Relaxed surfaces of MgAu2O3 (P6322)

Miller indices refer to the conventional cell with roughly a = 5.3 Å, c = 12.4 Å. A slab's termination, or an adsorbate's site, needn't be the most stable one. Unless it was free, the lattice is the bulk crystal's, which may come from another functional.

A (11-20) slab (32 Au, 16 Mg and 48 O atoms), relaxed in r2SCAN:
96
Lattice="9.328 0 0 0 12.2152 0 0 0 24.2498" pbc="T T F"
O 1.614 1.99 7.214
O 4.64 2.003 7.2
O 4.688 10.213 7.2
O 7.714 10.225 7.214
Au 4.664 0 7.329
Au 7.649 0.012 7.33
O 7.754 1.982 7.293
O 1.574 10.233 7.293
Au 1.679 12.203 7.33
Au 3.122 3.059 7.96
Au 6.206 9.156 7.96
Mg 0.008 2.853 8.073
Mg 6.209 2.887 8.09
Mg 3.119 9.328 8.09
Mg 9.32 9.362 8.073
O 1.564 4.073 8.852
O 4.668 4.078 8.869
Au 4.664 6.108 8.896
O 4.66 8.137 8.869
O 7.764 8.143 8.852
O 7.774 4.094 8.973
Au 1.61 6.091 9
Au 7.718 6.124 9
O 1.554 8.121 8.973
O 9.314 2.022 9.938
O 0.014 10.194 9.938
Au 0 0 9.956
O 6.234 2.042 9.954
O 3.094 10.173 9.954
Au 6.241 0.03 10.085
Au 3.087 12.185 10.085
O 3.127 1.915 10.157
O 6.201 10.301 10.157
Mg 1.592 3.046 10.739
Mg 4.641 3.059 10.747
Mg 4.687 9.156 10.747
Mg 7.736 9.17 10.739
Au 7.779 3.075 10.767
Au 1.549 9.14 10.767
O 0.009 4.08 11.604
O 6.223 4.084 11.613
Au 0 6.108 11.574
O 3.105 8.131 11.613
O 9.319 8.135 11.604
O 3.122 4.089 11.718
Au 3.091 6.111 11.685
Au 6.237 6.104 11.685
O 6.206 8.127 11.718
O 7.786 2.019 12.532
O 1.542 10.196 12.532
Au 1.573 0.004 12.565
O 1.559 2.024 12.637
O 4.673 2.027 12.646
O 4.655 10.188 12.646
O 7.769 10.192 12.637
Au 7.755 12.212 12.565
Au 4.664 0 12.676
Au 3.115 3.032 13.483
Mg 9.306 3.049 13.503
Mg 6.256 3.062 13.51
Mg 0.023 9.167 13.503
Mg 3.072 9.153 13.51
Au 6.213 9.183 13.483
O 7.791 4.193 14.093
O 1.537 8.022 14.093
Au 1.577 6.077 14.164
Au 7.751 6.138 14.164
O 1.57 4.066 14.295
O 4.65 4.086 14.311
Au 4.664 6.108 14.293
O 4.678 8.129 14.311
O 7.758 8.15 14.295
Au 6.274 0.016 15.25
Au 3.054 12.199 15.25
O 3.11 2.013 15.277
O 6.218 10.202 15.277
Au 0 0 15.354
O 0.004 2.029 15.381
O 6.228 2.035 15.397
O 3.1 10.18 15.397
O 9.324 10.186 15.381
Mg 1.545 3.221 16.159
Mg 4.672 3.254 16.177
Mg 4.656 8.961 16.177
Mg 7.783 8.995 16.159
Au 7.786 3.049 16.29
Au 1.542 9.167 16.29
Au 0 6.108 16.921
Au 2.985 6.096 16.92
Au 6.343 6.119 16.92
O 3.09 4.126 16.957
O 6.278 4.117 17.036
O 9.304 4.105 17.05
O 0.024 8.11 17.05
O 3.05 8.098 17.036
O 6.238 8.09 16.957

A (21-30) slab (48 Au, 24 Mg and 72 O atoms), relaxed in r2SCAN:
144
Lattice="12.2152 0 0 0 14.2488 0 0 0 25.5382" pbc="T T F"
O 10.255 11.517 7.271
O 2.015 11.557 7.292
Au 0.034 11.54 7.386
O 1.982 8.367 7.79
Au 9.181 13.111 7.791
Au 12.196 8.286 7.918
O 10.227 8.402 7.856
Mg 3.042 13.073 7.935
O 4.145 0.372 8.335
O 10.215 5.392 8.348
Au 6.095 0.237 8.45
O 8.069 0.394 8.392
O 2.009 5.418 8.355
Mg 2.808 10.097 8.376
Mg 9.366 10.079 8.366
Au 0.004 5.431 8.471
Au 3.056 7.051 8.826
O 8.052 11.559 8.939
O 10.25 2.48 8.991
Mg 9.324 7.078 8.956
Au 6.083 11.648 9.041
O 4.072 11.691 9.021
O 1.967 2.437 9.062
Au 0.019 2.591 9.099
Au 9.159 4.078 9.414
O 4.059 8.742 9.417
O 8.115 8.741 9.54
Mg 2.897 4.084 9.561
Au 6.082 8.714 9.553
O 2.025 13.549 9.615
Au 0.024 13.564 9.61
O 10.271 13.633 9.632
Mg 3.101 1.055 9.957
Mg 9.169 1.074 9.988
O 4.077 5.734 10.029
Au 6.103 5.758 10.024
O 8.129 5.753 10.005
O 2 10.507 10.218
O 10.19 10.483 10.194
Au 12.202 10.488 10.252
O 8.143 2.768 10.625
O 4.113 2.749 10.724
Au 6.132 2.827 10.712
Au 3.056 12.178 10.742
Mg 9.137 12.219 10.66
O 10.169 7.473 10.781
Au 12.18 7.498 10.913
O 1.91 7.474 10.987
Mg 3.033 9.093 11.283
Au 9.128 9.14 11.291
O 4.084 13.877 11.252
Au 6.112 13.908 11.318
O 8.147 13.956 11.31
O 2.049 4.398 11.404
Au 0.038 4.423 11.549
O 10.31 4.484 11.576
Au 6.095 10.814 11.842
O 8.125 10.828 11.835
O 10.22 1.344 11.891
Au 0.039 1.367 11.928
O 2.071 1.374 11.91
Mg 3.062 6.113 11.87
Mg 9.139 6.068 11.851
O 4.064 10.813 11.858
Mg 9.2 3.064 12.444
O 8.116 7.783 12.412
Au 12.206 12.591 12.439
Au 3.087 3.038 12.493
O 4.077 7.795 12.523
Au 6.098 7.818 12.475
O 2.007 12.554 12.452
O 10.186 12.575 12.473
Au 9.195 0.015 13.045
O 10.184 9.507 13.015
O 4.078 4.727 13.065
Au 6.098 4.711 13.099
O 8.115 4.748 13.086
O 2.009 9.519 13.126
Au 12.206 9.484 13.064
Mg 3.092 14.238 13.094
O 4.113 1.709 13.647
Au 6.146 1.686 13.61
O 8.179 1.679 13.628
O 2.017 6.474 13.704
O 10.171 6.49 13.68
Au 12.202 6.488 13.696
Mg 3.032 11.234 13.687
Mg 9.17 11.189 13.668
O 4.203 12.818 13.963
Au 6.145 12.88 13.989
O 8.157 12.904 14.135
O 2.039 3.346 14.228
Au 0.004 3.394 14.22
Au 3.021 8.162 14.247
O 10.192 3.425 14.287
Mg 9.141 8.209 14.255
Au 6.072 9.804 14.626
O 8.017 9.828 14.551
Au 0.024 0.227 14.826
O 10.22 0.304 14.814
Au 9.163 5.124 14.796
O 4.061 9.829 14.757
O 2.035 0.286 14.913
Mg 3.03 5.083 14.878
O 4.082 6.819 15.344
Au 6.094 6.814 15.287
O 8.107 6.795 15.32
O 2.021 11.549 15.534
Au 12.211 11.544 15.514
O 10.185 11.569 15.509
Mg 3.061 1.979 15.55
Mg 9.208 1.998 15.581
O 4.163 3.669 15.906
Au 6.131 3.738 15.928
O 8.133 3.754 15.923
O 2.007 8.561 15.999
Au 12.19 8.588 15.985
Mg 9.004 13.218 15.977
O 10.167 8.56 16.121
Au 3.051 13.224 16.124
Au 6.127 0.463 16.439
O 4.143 0.574 16.548
O 8.075 0.616 16.476
O 10.18 5.611 16.517
Au 12.191 5.654 16.497
O 1.945 5.743 16.599
Mg 3.216 10.224 16.582
Au 9.164 10.251 16.712
O 1.961 2.659 17.147
Au 12.202 2.816 17.089
Au 6.111 11.871 17.067
O 10.252 2.681 17.203
Mg 3.258 7.223 17.172
Mg 8.915 7.205 17.163
O 4.107 11.91 17.19
O 8.116 11.884 17.184
Mg 9.149 4.229 17.603
Au 6.088 9.016 17.62
Au 3.074 4.191 17.748
O 4.119 8.9 17.682
O 8.09 8.935 17.749
O 8.123 5.745 18.246
Au 6.141 5.762 18.152
O 4.148 5.785 18.267
